Relaxed surfaces of TiZr2GeO8 (I-42m)

Miller indices refer to the conventional cell with roughly a = 4.9 Å, c = 10.3 Å. A slab's termination, or an adsorbate's site, needn't be the most stable one. Unless it was free, the lattice is the bulk crystal's, which may come from another functional.

A (100) slab (5 Ge, 40 O, 5 Ti and 10 Zr atoms), relaxed in r2SCAN:
60
Lattice="4.9744 0 0 0 10.0939 0 0 0 27.0732" pbc="T T F"
O 3.812 0.945 7.548
O 1.162 9.149 7.548
O 3.966 3.904 7.68
O 1.008 6.19 7.68
Ti 0 0 8.565
Zr 2.865 2.398 8.56
Ge 0 5.047 8.552
Zr 2.109 7.696 8.56
O 1.003 1.616 9.199
O 3.971 8.478 9.199
O 1.128 4.17 9.641
O 3.846 5.924 9.641
O 3.635 0.938 10.061
O 1.34 9.156 10.061
O 3.455 3.423 10.198
O 1.519 6.671 10.198
Ge 2.487 0 11.04
Zr 0.1 2.537 11.048
Ti 2.487 5.047 10.98
Zr 4.874 7.557 11.048
O 1.427 0.995 12.02
O 1.575 3.559 12.013
O 3.4 6.535 12.013
O 3.547 9.099 12.02
O 3.96 4.065 12.468
O 1.014 6.029 12.468
O 4.038 1.485 12.624
O 0.936 8.609 12.624
Ti 0 0 13.537
Zr 2.487 2.54 13.537
Ge 0 5.047 13.537
Zr 2.487 7.554 13.537
O 0.936 1.485 14.449
O 4.038 8.609 14.449
O 1.014 4.065 14.605
O 3.96 6.029 14.605
O 3.547 0.995 15.053
O 3.4 3.559 15.06
O 1.575 6.535 15.06
O 1.427 9.099 15.053
Ge 2.487 0 16.033
Zr 4.874 2.537 16.025
Zr 0.1 7.557 16.025
Ti 2.487 5.047 16.093
O 1.519 3.423 16.875
O 3.455 6.671 16.875
O 1.34 0.938 17.012
O 3.635 9.156 17.012
O 3.846 4.17 17.432
O 1.128 5.924 17.432
O 3.971 1.616 17.874
O 1.003 8.478 17.874
Ti 0 0 18.508
Zr 2.109 2.398 18.513
Ge 0 5.047 18.521
Zr 2.865 7.696 18.513
O 1.008 3.904 19.393
O 3.966 6.19 19.393
O 1.162 0.945 19.525
O 3.812 9.149 19.525

A (211) slab (5 Ge, 40 O, 5 Ti and 10 Zr atoms), relaxed in r2SCAN with the first 24 atoms held:
60
Lattice="6.1517 0 0 0.1183 9.3444 0 0 0 26.7022" pbc="T T F"
O 1.75 7.378 11.235
Ge 0.118 8.02 11.496
O 5.392 2.656 11.684
O 3.764 8.88 11.845
Zr 5.205 4.685 12.039
O 3.381 5.657 11.964
O 1.357 4.089 12.074
O 6.066 0.317 12.162
Ti 4.141 1.349 12.582
O 2.132 1.547 12.662
O 5.497 6.956 12.685
Zr 3.194 7.358 13.125
O 3.761 3.38 13.407
Ge 2.129 4.023 13.668
O 1.37 8.003 13.857
O 5.775 4.882 14.017
O 5.392 1.659 14.137
O 3.368 0.092 14.246
Zr 1.065 0.687 14.211
O 2.043 5.664 14.335
Ti 0.118 6.696 14.755
O 4.262 6.894 14.835
O 1.357 2.958 14.857
Zr 5.205 3.361 15.298
O 5.929 7.158 7.733
O 4.515 3.854 7.942
O 4.08 9.122 8.186
Ti 5.81 8.805 8.478
Zr 4.92 5.662 8.763
O 5.67 1.678 9.211
O 3.094 6.437 9.243
Ge 4.248 2.704 9.306
O 1.175 0.002 9.511
O 1.597 3.608 9.617
Zr 3.104 8.556 9.896
O 5.248 7.942 10.056
O 3.183 1.551 10.2
O 3.957 4.183 10.3
O 6.212 5.498 10.322
Ti 2.108 5.128 10.495
Zr 1.041 1.969 10.691
O 5.736 8.752 15.844
Ge 4.012 9.317 15.962
O 3.429 3.983 16.055
O 1.695 0.822 16.239
O 1.283 6.997 16.163
Zr 3.102 6.032 16.328
O 4.113 1.665 16.49
O 5.343 5.531 16.583
Ti 2.126 2.783 16.912
O 0.147 2.874 16.979
O 3.274 8.163 17.124
Zr 0.933 8.641 17.489
O 1.795 4.816 17.569
Ge 0.182 5.382 18.08
Zr 4.947 2.317 18.406
O 2.861 2.422 18.493
O 5.941 0.633 18.612
O 0.43 7.028 18.64
O 5.5 4.18 19.069

A (112) slab (4 Ge, 32 O, 4 Ti and 8 Zr atoms), relaxed in r2SCAN with the first 20 atoms held:
48
Lattice="6.1517 0 0 0 7.0348 0 0 0 25.6994" pbc="T T F"
O 2.008 0 11.1
Ti 0 0 11.313
Zr 3.076 1.759 11.313
Ge 0 3.517 11.313
Zr 3.076 5.276 11.313
O 0.773 2.015 11.852
O 0.773 5.02 11.852
O 4.52 3.517 12.007
O 4.227 0 12.428
O 0.495 0 13.271
O 2.889 2.194 13.327
O 2.889 4.841 13.327
O 6.149 3.517 13.985
Ge 4.141 0 14.199
Zr 1.065 1.759 14.199
Ti 4.141 3.517 14.199
Zr 1.065 5.276 14.199
O 4.913 1.502 14.738
O 4.913 5.533 14.738
O 2.509 0 14.893
O 4.568 0 7.532
O 0.76 2.206 7.554
O 0.76 4.829 7.554
O 4.018 3.517 7.854
Zr 5.06 1.757 8.361
Ti 1.698 3.517 8.374
Zr 5.06 5.278 8.361
Ge 2.037 0 8.922
O 2.809 1.516 8.991
O 2.809 5.519 8.991
O 0.352 0 9.212
O 6.141 3.517 9.552
O 4.89 1.325 10.431
O 2.481 3.517 10.414
O 4.89 5.71 10.431
O 2.175 3.517 15.333
O 4.608 3.517 16.07
O 0.827 1.321 16.204
O 0.827 5.714 16.204
Zr 5.212 1.823 16.991
Zr 5.212 5.212 16.991
Ge 2.112 3.517 17.139
Ti 2.105 0 17.188
O 4.392 0 17.222
O 3.009 2.042 17.579
O 3.009 4.993 17.579
O 0.379 3.517 17.755
O 1.036 0 18.46

A (101) slab (3 Ge, 24 O, 3 Ti and 6 Zr atoms), relaxed in r2SCAN with the first 12 atoms held:
36
Lattice="4.9744 0 0 -2.4872 5.6265 0 0 0 27.6892" pbc="T T F"
O 3.912 1.953 11.962
Zr 2.487 0.065 12.216
O -1.551 4.382 12.614
O 1.062 3.643 12.795
Ge 0 2.328 13.331
O 1.062 1.014 13.868
O 3.423 0.274 14.048
Zr 2.487 4.592 14.447
O -1.062 2.704 14.7
O 1.551 3.011 15.397
Ti 2.487 1.229 15.562
O -0.936 5.073 15.727
O -1.133 3.655 7.428
Zr 2.503 2.137 7.997
O 0.807 1.074 8.094
O 3.276 0.227 8.212
Ge -0.156 4.427 8.666
O 1.148 3.304 9.227
O 3.425 2.37 9.699
Zr 0.031 1.047 9.908
O -1.131 4.811 10.133
O 1.515 5.171 10.928
Ti 2.483 3.435 11.118
O 1.519 1.624 11.22
O 1.379 5.381 16.416
Zr 0.021 3.485 16.701
O 3.434 2.188 17.145
O 1.046 1.488 17.26
Ge 4.837 0.294 17.782
O -1.474 4.587 18.152
O 0.856 3.603 18.67
O 3.749 0.531 19.127
Zr 2.501 2.298 19.072
Ti -0.404 4.76 19.67
O 1.524 0.828 20.069
O -1.385 3.417 20.397
